Relaxed point defects in HgPdO2 (P21/c)

Each is one defect in a periodic cell, named by the atoms that it adds and removes. Nearby atoms may have rearranged, and its site needn't be the most stable one. Unless it was free, the lattice is the bulk crystal's, which may come from another functional.

One O vacancy (Hg16O31Pd16, charge -1, atomic moments summing to 1 μB), loosely relaxed in r2SCAN+rVV10:
63
Lattice="-3.7548 8.1851 -5.1919 -3.7548 -8.1851 -5.1919 -10.4038 0 0.4175" pbc="T T T"
Hg -7.296 0.239 -10.045
O -11.493 1.257 -9.058
O -9.428 -0.73 -8.764
O -14.69 -0.837 -8.643
Pd -5.728 -0.036 -7.881
Pd -5.64 4.085 -7.779
Hg -8.205 -2.006 -7.665
Hg -8.222 2.06 -7.717
Pd -10.846 0.04 -7.576
Hg -13.45 -2.035 -7.487
Hg -13.544 1.967 -7.492
O -7 -3.296 -6.569
O -7.045 0.826 -6.569
O -6.901 5.025 -6.539
O -12.19 -3.24 -6.365
O -12.217 0.851 -6.359
O -12.21 4.868 -6.356
O -4.995 -5.327 -6.335
O -4.98 -1.229 -6.295
O -5.011 2.866 -6.299
O -10.271 -5.343 -6.116
O -10.216 -1.201 -6.106
O -10.16 2.9 -6.098
Hg -3.788 4.113 -5.175
Pd -6.358 -6.117 -5.087
Pd -6.352 -2.08 -5.092
Pd -6.375 2.037 -5.091
Pd -6.25 6.251 -5.074
Hg -9.028 -4.14 -4.976
Hg -8.972 0 -4.977
Hg -8.908 4.15 -4.995
Pd -11.77 -6.311 -4.892
Pd -11.559 -2.033 -4.87
Pd -11.552 2.076 -4.886
Pd -11.543 6.102 -4.904
Hg -14.079 -4.16 -4.817
Hg -14.141 -0.016 -4.76
O -7.756 -2.901 -3.885
O -7.721 1.207 -3.861
O -7.657 5.386 -3.882
O -12.912 -2.887 -3.658
O -12.914 1.235 -3.654
O -12.912 5.314 -3.66
O -5.699 -4.88 -3.626
O -5.699 -0.843 -3.634
O -5.726 3.261 -3.622
O -11.067 -5.051 -3.42
O -10.914 -0.821 -3.38
O -10.895 3.287 -3.409
Hg -4.401 -1.992 -2.504
Hg -4.5 2.049 -2.467
Pd -7.081 -4.093 -2.398
Pd -7.079 -0.051 -2.415
Pd -7.074 4.11 -2.399
Hg -9.724 1.972 -2.305
Hg -9.72 -2.049 -2.211
Pd -12.274 4.093 -2.187
Pd -12.237 0.047 -2.136
O -3.233 0.842 -1.354
O -8.543 0.637 -1.257
O -1.099 -1.021 -1.012
O -6.418 -1.268 -0.936
Hg -5.218 0.008 0.199

One O vacancy (Hg32O63Pd32), loosely relaxed in r2SCAN+rVV10:
127
Lattice="-10.4038 -8.1851 0.4175 10.4038 -8.1851 -0.4175 2.3077 -8.1851 10.5926" pbc="T T T"
Hg 5.203 -8.184 -0.203
Pd 2.593 -10.242 -0.093
Hg -0.005 -8.185 0.001
Hg -0.014 -4.07 0.008
Pd -2.61 -14.305 0.112
Hg -5.244 -4.13 0.211
Hg 0.206 -16.169 0.311
Pd -7.963 -6.314 0.36
O 6.449 -11.062 0.847
O 6.434 -6.945 0.922
O 1.222 -11.064 1.128
O 1.238 -6.965 1.122
O 1.259 -2.87 1.118
O 8.456 -8.964 1.175
O -3.977 -11.049 1.332
O -3.97 -6.966 1.319
O 3.099 -13.223 1.365
O 3.234 -9.011 1.373
O 3.243 -4.925 1.372
O -1.97 -13.065 1.58
O -1.972 -9.011 1.58
O -1.959 -4.916 1.567
O -7.154 -9.004 1.74
Hg 9.693 -10.214 2.266
Pd 1.838 -16.333 2.445
Pd 7.072 -12.271 2.353
Pd 7.076 -8.177 2.39
Hg 4.428 -14.362 2.472
Hg 4.484 -10.23 2.477
Hg 4.473 -6.146 2.503
Pd 1.839 -12.303 2.603
Pd 1.873 -8.189 2.601
Pd 1.886 -4.091 2.594
Hg -0.723 -14.301 2.66
Hg -0.724 -10.219 2.706
Hg -0.731 -6.144 2.698
Pd -3.337 -12.266 2.815
Pd -3.334 -8.184 2.802
Hg -5.952 -10.226 2.926
O 5.712 -11.459 3.589
O 5.714 -7.366 3.623
O 0.503 -15.529 3.751
O 7.712 -13.481 3.841
O 0.511 -11.436 3.836
O 7.718 -9.418 3.848
O 0.506 -7.37 3.819
O 0.53 -3.249 3.805
O 2.5 -17.513 4.026
O -4.703 -11.453 4.043
O -4.694 -7.348 4.016
O 2.507 -13.502 4.078
O 2.515 -9.411 4.079
O 2.509 -5.314 4.079
O -2.688 -13.498 4.286
O -2.705 -9.406 4.286
Hg 8.969 -12.269 4.959
Pd 6.359 -14.314 5.073
Pd 6.356 -10.243 5.072
Hg 3.751 -16.343 5.183
Hg 3.738 -12.263 5.201
Hg 3.761 -8.202 5.202
Pd 1.169 -18.387 5.269
Pd 1.142 -14.34 5.272
Pd 1.159 -10.226 5.316
Pd 1.145 -6.149 5.298
Hg -1.453 -16.373 5.384
Hg -1.45 -12.276 5.408
Hg -1.446 -8.204 5.408
Pd -4.05 -14.328 5.517
Pd -4.052 -10.243 5.525
Hg -6.647 -12.295 5.635
O 5.011 -15.152 6.313
O 4.996 -11.051 6.311
O -0.18 -19.236 6.496
O -0.216 -15.157 6.506
O 7.009 -13.099 6.548
O -0.205 -11.056 6.527
O -0.204 -6.994 6.532
O 7.001 -17.208 6.58
O -5.407 -15.16 6.738
O 1.794 -21.303 6.774
O 1.805 -17.184 6.763
O 1.777 -13.137 6.76
O -5.398 -11.081 6.763
O 1.807 -9.016 6.81
O -3.388 -17.2 6.954
O -3.423 -13.116 7.011
Hg 8.249 -14.321 7.673
Pd 5.635 -16.381 7.794
Pd 5.637 -12.29 7.777
Hg 3.033 -18.42 7.888
Hg 3.026 -14.34 7.892
Pd 0.437 -20.46 7.984
Pd 0.432 -16.374 7.986
Pd 0.442 -12.275 7.996
Hg 3.007 -10.242 7.968
Hg -2.154 -18.425 8.075
Hg -2.182 -14.335 8.116
Hg -2.138 -10.212 8.123
Pd 0.473 -8.164 8.052
Pd -4.76 -16.404 8.189
Pd -4.795 -12.319 8.246
Hg -7.42 -14.402 8.31
O 9.481 -15.532 8.823
O 4.251 -19.654 9.032
O 4.27 -15.556 9.014
O 4.277 -11.497 9.019
O -0.927 -19.64 9.212
O -0.927 -15.554 9.216
O -0.874 -11.414 9.232
O 6.266 -17.602 9.276
O 6.275 -13.514 9.256
O -6.187 -15.679 9.385
O 1.055 -21.681 9.462
O 1.068 -17.594 9.468
O 1.074 -13.498 9.474
O 1.189 -9.252 9.582
O -4.107 -17.632 9.655
O -4.225 -13.568 9.743
Hg 7.506 -12.282 10.381
Pd 4.911 -14.332 10.486
Pd 4.931 -10.26 10.469
Hg 2.311 -20.469 10.573
Pd -0.299 -18.417 10.695
Pd -0.292 -14.326 10.691
Pd -0.222 -10.175 10.692
Hg -2.868 -16.403 10.778
